Relaxed structures: HfSSe on HfNBr

In the stack, the two sheets are strained by up to about 3% to share a cell.

The stack (Br14Hf21N14S7Se7), relaxed in r2SCAN+rVV10:
63
Lattice="9.6474 0 0 4.8237 8.3549 0 0 0 27.0335" pbc="T T F"
Br 2.067 0.397 7.022
Br 8.269 1.592 7.022
Br 4.824 2.785 7.022
Br 11.026 3.979 7.022
Br 7.58 5.172 7.022
Br 4.134 6.366 7.022
Br 10.336 7.559 7.022
Hf 0 0 8.985
Hf 6.202 1.194 8.985
Hf 2.757 2.387 8.985
Hf 8.959 3.581 8.985
Hf 5.513 4.774 8.985
Hf 11.714 5.968 8.985
Hf 8.269 7.161 8.985
N 4.134 0.795 9.404
N 10.337 1.989 9.404
N 6.892 3.182 9.404
N 3.445 4.377 9.404
N 9.647 5.57 9.403
N 6.202 6.763 9.404
N 12.404 7.957 9.404
N -0.001 0 11.122
N 6.2 1.194 11.122
N 2.758 2.388 11.122
N 8.959 3.581 11.122
N 5.513 4.772 11.121
N 11.713 5.967 11.122
N 8.27 7.161 11.122
Hf 4.135 0.796 11.541
Hf 10.337 1.989 11.541
Hf 6.891 3.182 11.542
Hf 3.446 4.376 11.541
Hf 9.647 5.57 11.542
Hf 6.202 6.763 11.54
Hf 12.403 7.957 11.541
Br 2.063 0.404 13.497
Br 8.264 1.587 13.505
Br 4.825 2.786 13.513
Br 11.024 3.978 13.511
Br 7.585 5.175 13.506
Br 4.139 6.36 13.497
Br 10.336 7.559 13.511
Se 5.824 0.967 17.016
Se 9.272 2.162 17.022
Se 3.067 3.353 17.018
Se 6.508 4.544 17.021
Se 9.957 5.74 17.016
Se 13.4 6.937 17.029
Se 7.203 8.123 17.028
Hf 0.31 0.171 18.648
Hf 3.756 1.365 18.645
Hf 7.201 2.556 18.645
Hf 10.647 3.751 18.647
Hf 4.445 4.944 18.647
Hf 7.89 6.136 18.647
Hf 11.334 7.332 18.647
S 7.889 0.569 20.055
S 1.69 1.762 20.055
S 5.134 2.955 20.055
S 8.579 4.148 20.052
S 12.025 5.341 20.054
S 5.822 6.536 20.054
S 9.269 7.731 20.053
